Relaxed surfaces of BeZn3Te4 (I-42m)

Miller indices refer to the conventional cell with roughly a = 6.0 Å, c = 11.9 Å. A slab's termination, or an adsorbate's site, needn't be the most stable one. Unless it was free, the lattice is the bulk crystal's, which may come from another functional.

A (102) slab with O added as an adsorbate (4 Be, 1 O, 16 Te and 12 Zn atoms), relaxed in r2SCAN+rVV10 with the first 16 atoms held:
33
Lattice="5.9715 0 0 0 16.8729 0 0 0 20.7867" pbc="T T F"
Te 1.474 6.343 5.686
Te 1.429 10.681 5.777
Te 1.359 14.618 5.761
Te 1.648 2.078 5.877
Zn 0.309 4.192 6.517
Zn 0.3 8.484 6.496
Be 0.295 12.635 6.537
Zn 0.306 16.846 6.508
Zn 2.79 6.313 7.947
Zn 2.84 14.742 7.914
Be 2.85 2.092 7.991
Zn 2.84 10.553 7.987
Te 4.273 0.075 8.12
Te 4.26 4.116 8.137
Te 4.453 12.657 8.078
Te 4.393 8.413 8.253
Te 1.411 2.096 10.028
Te 1.291 6.37 10.13
Te 1.319 10.427 10.204
Te 1.415 14.79 10.163
Zn 5.78 4.178 10.333
Be 5.867 8.386 10.283
Zn 5.771 16.859 10.304
Zn 5.848 12.672 10.364
Zn 3.304 6.219 11.735
Zn 3.285 2.026 11.783
Zn 3.362 10.31 11.75
Be 3.026 14.9 11.98
Te 4.707 8.261 12.416
Te 4.433 16.755 12.542
Te 4.489 4.128 12.607
Te 4.605 12.366 12.672
O 3.143 13.631 12.7

A (102) slab with S added as an adsorbate (4 Be, 1 S, 16 Te and 12 Zn atoms), relaxed in r2SCAN+rVV10 with the first 16 atoms held:
33
Lattice="5.9715 0 0 0 16.8729 0 0 0 20.7867" pbc="T T F"
Te 1.474 6.343 5.686
Te 1.429 10.681 5.777
Te 1.359 14.618 5.761
Te 1.648 2.078 5.877
Zn 0.309 4.192 6.517
Zn 0.3 8.484 6.496
Be 0.295 12.635 6.537
Zn 0.306 16.846 6.508
Zn 2.79 6.313 7.947
Zn 2.84 14.742 7.914
Be 2.85 2.092 7.991
Zn 2.84 10.553 7.987
Te 4.273 0.075 8.12
Te 4.26 4.116 8.137
Te 4.453 12.657 8.078
Te 4.393 8.413 8.253
Te 1.417 2.089 10.035
Te 1.292 6.369 10.13
Te 1.317 10.465 10.237
Te 1.436 14.791 10.152
Zn 5.784 4.176 10.335
Be 5.877 8.398 10.301
Zn 5.773 16.86 10.298
Zn 5.812 12.727 10.361
Zn 3.307 6.18 11.732
Zn 3.301 1.978 11.785
Zn 3.389 10.305 11.764
Be 2.89 14.908 12.063
Te 4.699 8.223 12.416
Te 4.426 16.677 12.527
Te 4.498 4.087 12.608
Te 4.685 12.33 12.738
S 2.627 13.441 13.351

A (102) slab with S added as an adsorbate (4 Be, 1 S, 16 Te and 12 Zn atoms), relaxed in r2SCAN+rVV10 with the first 16 atoms held:
33
Lattice="5.9715 0 0 0 16.8729 0 0 0 20.7867" pbc="T T F"
Te 1.474 6.343 5.686
Te 1.429 10.681 5.777
Te 1.359 14.618 5.761
Te 1.648 2.078 5.877
Zn 0.309 4.192 6.517
Zn 0.3 8.484 6.496
Be 0.295 12.635 6.537
Zn 0.306 16.846 6.508
Zn 2.79 6.313 7.947
Zn 2.84 14.742 7.914
Be 2.85 2.092 7.991
Zn 2.84 10.553 7.987
Te 4.273 0.075 8.12
Te 4.26 4.116 8.137
Te 4.453 12.657 8.078
Te 4.393 8.413 8.253
Te 1.461 2.107 10.096
Te 1.241 6.433 10.086
Te 1.283 10.409 10.164
Te 1.479 14.681 10.196
Zn 5.769 4.248 10.323
Be 5.799 8.413 10.264
Zn 5.87 16.809 10.299
Zn 5.823 12.61 10.372
Zn 3.44 1.808 11.737
Be 3.294 14.606 11.726
Zn 3.291 10.457 11.77
Zn 2.939 6.502 12.053
Te 4.641 8.372 12.405
Te 4.355 12.656 12.534
Te 4.478 16.49 12.509
Te 4.859 3.742 12.746
S 2.707 4.69 13.33

A (102) slab with S added as an adsorbate (4 Be, 1 S, 16 Te and 12 Zn atoms), relaxed in r2SCAN+rVV10 with the first 16 atoms held:
33
Lattice="5.9715 0 0 0 16.8729 0 0 0 20.7867" pbc="T T F"
Te 1.474 6.343 5.686
Te 1.429 10.681 5.777
Te 1.359 14.618 5.761
Te 1.648 2.078 5.877
Zn 0.309 4.192 6.517
Zn 0.3 8.484 6.496
Be 0.295 12.635 6.537
Zn 0.306 16.846 6.508
Zn 2.79 6.313 7.947
Zn 2.84 14.742 7.914
Be 2.85 2.092 7.991
Zn 2.84 10.553 7.987
Te 4.273 0.075 8.12
Te 4.26 4.116 8.137
Te 4.453 12.657 8.078
Te 4.393 8.413 8.253
Te 1.505 2.108 10.055
Te 1.274 6.412 10.147
Te 1.286 10.461 10.174
Te 1.4 14.698 10.163
Zn 5.863 16.858 10.232
Be 5.839 8.433 10.299
Zn 5.791 4.191 10.365
Zn 5.758 12.622 10.372
Zn 3.284 6.375 11.777
Zn 3.303 10.581 11.776
Zn 3.368 2.045 11.876
Be 2.904 14.67 11.986
S 5.135 0.529 12.349
Te 4.633 8.484 12.414
Te 4.311 12.836 12.541
Te 4.471 4.26 12.62
Te 3.049 16.595 13.407

A (102) slab with S added as an adsorbate (4 Be, 1 S, 16 Te and 12 Zn atoms), relaxed in r2SCAN+rVV10 with the first 16 atoms held:
33
Lattice="5.9715 0 0 0 16.8729 0 0 0 20.7867" pbc="T T F"
Te 1.474 6.343 5.686
Te 1.429 10.681 5.777
Te 1.359 14.618 5.761
Te 1.648 2.078 5.877
Zn 0.309 4.192 6.517
Zn 0.3 8.484 6.496
Be 0.295 12.635 6.537
Zn 0.306 16.846 6.508
Zn 2.79 6.313 7.947
Zn 2.84 14.742 7.914
Be 2.85 2.092 7.991
Zn 2.84 10.553 7.987
Te 4.273 0.075 8.12
Te 4.26 4.116 8.137
Te 4.453 12.657 8.078
Te 4.393 8.413 8.253
Te 1.395 2.132 10.052
Te 1.251 6.382 10.081
Be 5.886 8.426 10.207
Te 1.351 10.452 10.166
Te 1.441 14.734 10.211
Zn 5.726 4.218 10.341
Zn 5.822 16.851 10.311
Zn 5.79 12.635 10.415
Zn 3.28 2.113 11.815
Be 3.241 14.789 11.771
Zn 2.932 6.355 12.043
Zn 3.223 10.453 11.988
Te 5.343 8.859 12.534
Te 4.281 12.788 12.547
Te 4.39 16.761 12.51
Te 4.414 4.31 12.608
S 3.015 8.309 13.232

A (102) slab (4 Be, 16 Te and 12 Zn atoms), relaxed in r2SCAN+rVV10 with the first 16 atoms held:
32
Lattice="5.9715 0 0 0 16.8729 0 0 0 20.7867" pbc="T T F"
Te 1.474 6.343 5.686
Te 1.429 10.681 5.777
Te 1.359 14.618 5.761
Te 1.648 2.078 5.877
Zn 0.309 4.192 6.517
Zn 0.3 8.484 6.496
Be 0.295 12.635 6.537
Zn 0.306 16.846 6.508
Zn 2.79 6.313 7.947
Zn 2.84 14.742 7.914
Be 2.85 2.092 7.991
Zn 2.84 10.553 7.987
Te 4.273 0.075 8.12
Te 4.26 4.116 8.137
Te 4.453 12.657 8.078
Te 4.393 8.413 8.253
Te 1.408 2.106 10.034
Te 1.275 6.402 10.15
Te 1.286 10.444 10.166
Te 1.469 14.733 10.209
Zn 5.776 4.206 10.339
Be 5.837 8.426 10.295
Zn 5.831 16.838 10.297
Zn 5.824 12.652 10.372
Zn 3.288 2.034 11.789
Zn 3.296 6.326 11.769
Zn 3.292 10.545 11.773
Be 3.282 14.757 11.757
Te 4.632 8.441 12.407
Te 4.346 12.77 12.528
Te 4.418 16.713 12.508
Te 4.46 4.175 12.599
